Relaxed surfaces of CuZn (P4/nmm)

Miller indices refer to the conventional cell with roughly a = 3.7 Å, c = 7.4 Å. A slab's termination, or an adsorbate's site, needn't be the most stable one. Unless it was free, the lattice is the bulk crystal's, which may come from another functional.

A (112) slab (16 Cu and 16 Zn atoms), relaxed in RPBE:
32
Lattice="5.3647 0 0 0 9.2812 0 0 0 20.8547" pbc="T T F"
Zn 1.355 1.518 6.897
Zn 4.009 1.518 6.897
Zn 0 8.369 6.884
Zn 0 3.888 7.114
Cu 2.682 3.84 7.22
Cu 1.34 6.141 7.21
Cu 4.024 6.141 7.21
Cu 2.682 8.459 7.155
Zn 1.326 0.008 9.292
Zn 4.038 0.008 9.292
Cu 1.326 4.6 9.332
Cu 4.039 4.6 9.332
Cu 0 6.949 9.337
Zn 2.682 6.858 9.274
Cu 0 2.304 9.362
Zn 2.682 2.38 9.399
Cu 2.682 0.76 11.518
Cu 1.356 3.109 11.522
Cu 4.008 3.109 11.522
Zn 0 5.329 11.455
Cu 2.682 5.406 11.493
Zn 0 0.851 11.581
Zn 1.356 7.701 11.562
Zn 4.009 7.701 11.562
Cu 1.342 1.568 13.645
Cu 4.023 1.568 13.645
Cu 0 3.869 13.635
Zn 2.682 3.822 13.741
Cu 0 8.531 13.7
Zn 1.327 6.191 13.958
Zn 4.038 6.191 13.958
Zn 2.682 8.622 13.97

A (112) slab with H added as an adsorbate (16 Cu, 1 H and 16 Zn atoms), relaxed in RPBE with the first 16 atoms held:
33
Lattice="5.3647 0 0 0 9.2812 0 0 0 20.8547" pbc="T T F"
Zn 1.355 1.518 5.647
Zn 4.009 1.518 5.647
Zn 0 8.369 5.634
Zn 0 3.888 5.864
Cu 2.682 8.459 5.905
Cu 2.682 3.84 5.97
Cu 1.34 6.141 5.96
Cu 4.024 6.141 5.96
Zn 1.326 0.008 8.042
Zn 4.038 0.008 8.042
Zn 2.682 6.858 8.024
Cu 0 2.304 8.112
Zn 2.682 2.38 8.149
Cu 1.326 4.6 8.082
Cu 4.039 4.6 8.082
Cu 0 6.949 8.087
Zn 0 5.329 10.182
Cu 2.682 5.398 10.234
Zn 0 0.843 10.273
Cu 2.682 0.762 10.306
Cu 1.35 3.089 10.276
Cu 4.015 3.089 10.276
Zn 1.349 7.72 10.29
Zn 4.016 7.72 10.29
Cu 1.332 1.545 12.428
Cu 4.032 1.545 12.428
Cu 0 3.897 12.368
Zn 2.682 3.791 12.481
Cu 0 8.521 12.48
Zn 2.682 8.561 12.628
Zn 1.326 6.18 12.662
Zn 4.038 6.18 12.662
H 0 0.806 13.295

A (112) slab with H added as an adsorbate (16 Cu, 1 H and 16 Zn atoms), relaxed in RPBE with the first 16 atoms held:
33
Lattice="5.3647 0 0 0 9.2812 0 0 0 20.8547" pbc="T T F"
Zn 1.355 1.518 5.647
Zn 4.009 1.518 5.647
Zn 0 8.369 5.634
Zn 0 3.888 5.864
Cu 2.682 8.459 5.905
Cu 2.682 3.84 5.97
Cu 1.34 6.141 5.96
Cu 4.024 6.141 5.96
Zn 1.326 0.008 8.042
Zn 4.038 0.008 8.042
Zn 2.682 6.858 8.024
Cu 0 2.304 8.112
Zn 2.682 2.38 8.149
Cu 1.326 4.6 8.082
Cu 4.039 4.6 8.082
Cu 0 6.949 8.087
Zn 5.364 5.302 10.235
Cu 2.682 5.398 10.208
Zn 5.364 0.844 10.324
Cu 1.354 3.097 10.252
Cu 4.009 3.097 10.252
Zn 1.358 7.704 10.273
Zn 4.004 7.704 10.273
Cu 2.681 0.78 10.352
Zn 2.681 3.839 12.438
Cu 5.363 8.472 12.408
Cu 1.337 1.566 12.462
Cu 4.024 1.566 12.462
Cu 5.363 3.852 12.46
Zn 1.325 6.172 12.678
Zn 4.035 6.172 12.678
Zn 2.68 8.608 12.677
H 5.363 2.293 13.315

A (112) slab with H added as an adsorbate (16 Cu, 1 H and 16 Zn atoms), relaxed in RPBE with the first 16 atoms held:
33
Lattice="5.3647 0 0 0 9.2812 0 0 0 20.8547" pbc="T T F"
Zn 1.355 1.518 5.647
Zn 4.009 1.518 5.647
Zn 0 8.369 5.634
Zn 0 3.888 5.864
Cu 2.682 8.459 5.905
Cu 2.682 3.84 5.97
Cu 1.34 6.141 5.96
Cu 4.024 6.141 5.96
Zn 1.326 0.008 8.042
Zn 4.038 0.008 8.042
Zn 2.682 6.858 8.024
Cu 0 2.304 8.112
Zn 2.682 2.38 8.149
Cu 1.326 4.6 8.082
Cu 4.039 4.6 8.082
Cu 0 6.949 8.087
Zn 5.361 5.334 10.189
Cu 2.682 5.402 10.224
Zn 0.002 0.84 10.294
Cu 2.68 0.752 10.256
Cu 1.352 3.081 10.302
Cu 4.012 3.104 10.252
Zn 1.352 7.724 10.308
Zn 4.016 7.727 10.299
Cu 3.995 1.604 12.341
Cu 1.303 1.574 12.427
Cu 5.337 3.887 12.377
Zn 2.664 3.822 12.488
Cu 5.322 8.549 12.498
Zn 1.309 6.17 12.613
Zn 4.016 6.203 12.711
Zn 2.692 8.604 12.675
H 1.029 0.225 13.428

A (112) slab with H added as an adsorbate (16 Cu, 1 H and 16 Zn atoms), relaxed in RPBE with the first 16 atoms held:
33
Lattice="5.3647 0 0 0 9.2812 0 0 0 20.8547" pbc="T T F"
Zn 1.355 1.518 5.647
Zn 4.009 1.518 5.647
Zn 0 8.369 5.634
Zn 0 3.888 5.864
Cu 2.682 8.459 5.905
Cu 2.682 3.84 5.97
Cu 1.34 6.141 5.96
Cu 4.024 6.141 5.96
Zn 1.326 0.008 8.042
Zn 4.038 0.008 8.042
Zn 2.682 6.858 8.024
Cu 0 2.304 8.112
Zn 2.682 2.38 8.149
Cu 1.326 4.6 8.082
Cu 4.039 4.6 8.082
Cu 0 6.949 8.087
Zn 5.363 5.318 10.2
Zn 3.998 7.731 10.24
Cu 2.671 0.75 10.252
Zn 5.342 0.839 10.313
Cu 1.338 3.088 10.265
Cu 4 3.109 10.32
Cu 2.658 5.399 10.261
Zn 1.346 7.713 10.285
Cu 1.321 1.502 12.367
Cu 4.008 1.537 12.407
Cu 5.327 8.51 12.439
Zn 2.684 3.757 12.511
Cu 5.338 3.836 12.453
Zn 3.966 6.23 12.556
Zn 1.279 6.236 12.691
Zn 2.66 8.61 12.727
H 1.169 4.482 13.455

A (112) slab with CH3 added as an adsorbate (1 C, 16 Cu, 3 H and 16 Zn atoms), relaxed in RPBE with the first 16 atoms held:
36
Lattice="5.3647 0 0 0 9.2812 0 0 0 20.8547" pbc="T T F"
Zn 1.355 1.518 5.647
Zn 4.009 1.518 5.647
Zn 0 8.369 5.634
Zn 0 3.888 5.864
Cu 2.682 8.459 5.905
Cu 2.682 3.84 5.97
Cu 1.34 6.141 5.96
Cu 4.024 6.141 5.96
Zn 1.326 0.008 8.042
Zn 4.038 0.008 8.042
Zn 2.682 6.858 8.024
Cu 0 2.304 8.112
Zn 2.682 2.38 8.149
Cu 1.326 4.6 8.082
Cu 4.039 4.6 8.082
Cu 0 6.949 8.087
Zn 0 5.332 10.168
Cu 2.683 5.402 10.228
Zn 0 0.843 10.292
Cu 2.683 0.776 10.347
Cu 1.348 3.082 10.283
Cu 4.018 3.082 10.283
Zn 1.343 7.719 10.281
Zn 4.023 7.719 10.281
Cu 0.001 3.925 12.342
Zn 2.683 3.799 12.447
Cu 1.298 1.536 12.455
Cu 4.068 1.537 12.454
Cu 0.001 8.546 12.483
Zn 2.683 8.529 12.537
Zn 1.326 6.176 12.661
Zn 4.04 6.176 12.661
C 0.001 0.903 14.198
H 0.883 1.436 14.6
H 4.483 1.435 14.601
H 0.002 9.183 14.658

A (112) slab with CH3 added as an adsorbate (1 C, 16 Cu, 3 H and 16 Zn atoms), relaxed in RPBE with the first 16 atoms held:
36
Lattice="5.3647 0 0 0 9.2812 0 0 0 20.8547" pbc="T T F"
Zn 1.355 1.518 5.647
Zn 4.009 1.518 5.647
Zn 0 8.369 5.634
Zn 0 3.888 5.864
Cu 2.682 8.459 5.905
Cu 2.682 3.84 5.97
Cu 1.34 6.141 5.96
Cu 4.024 6.141 5.96
Zn 1.326 0.008 8.042
Zn 4.038 0.008 8.042
Zn 2.682 6.858 8.024
Cu 0 2.304 8.112
Zn 2.682 2.38 8.149
Cu 1.326 4.6 8.082
Cu 4.039 4.6 8.082
Cu 0 6.949 8.087
Zn 0 5.314 10.2
Cu 2.682 5.393 10.202
Zn 0 0.842 10.334
Cu 1.345 3.081 10.268
Cu 4.02 3.081 10.268
Zn 1.363 7.703 10.25
Zn 4.001 7.703 10.25
Cu 2.682 0.796 10.446
Zn 2.682 3.811 12.396
Cu 0 3.889 12.375
Cu 0 8.39 12.358
Cu 1.27 1.541 12.532
Cu 4.094 1.541 12.532
Zn 2.682 8.533 12.609
Zn 1.331 6.143 12.696
Zn 4.033 6.143 12.696
C 0 1.822 14.312
H 0.875 1.294 14.731
H 4.49 1.294 14.731
H 0 2.847 14.703

A (112) slab with CH3 added as an adsorbate (1 C, 16 Cu, 3 H and 16 Zn atoms), relaxed in RPBE with the first 16 atoms held:
36
Lattice="5.3647 0 0 0 9.2812 0 0 0 20.8547" pbc="T T F"
Zn 1.355 1.518 5.647
Zn 4.009 1.518 5.647
Zn 0 8.369 5.634
Zn 0 3.888 5.864
Cu 2.682 8.459 5.905
Cu 2.682 3.84 5.97
Cu 1.34 6.141 5.96
Cu 4.024 6.141 5.96
Zn 1.326 0.008 8.042
Zn 4.038 0.008 8.042
Zn 2.682 6.858 8.024
Cu 0 2.304 8.112
Zn 2.682 2.38 8.149
Cu 1.326 4.6 8.082
Cu 4.039 4.6 8.082
Cu 0 6.949 8.087
Zn 5.363 5.33 10.189
Cu 2.687 5.411 10.21
Cu 2.707 0.769 10.309
Cu 1.354 3.1 10.275
Cu 4.011 3.079 10.302
Zn 1.357 7.711 10.252
Zn 4.014 7.709 10.286
Zn 5.329 0.859 10.353
Cu 1.364 1.575 12.355
Cu 0.027 3.917 12.371
Zn 2.684 3.869 12.428
Cu 0.036 8.478 12.403
Cu 4.059 1.588 12.63
Zn 2.687 8.567 12.599
Zn 1.337 6.188 12.743
Zn 4.055 6.194 12.701
C 4.266 1.622 14.645
H 4.648 0.659 15.007
H 4.95 2.423 14.957
H 3.271 1.805 15.072
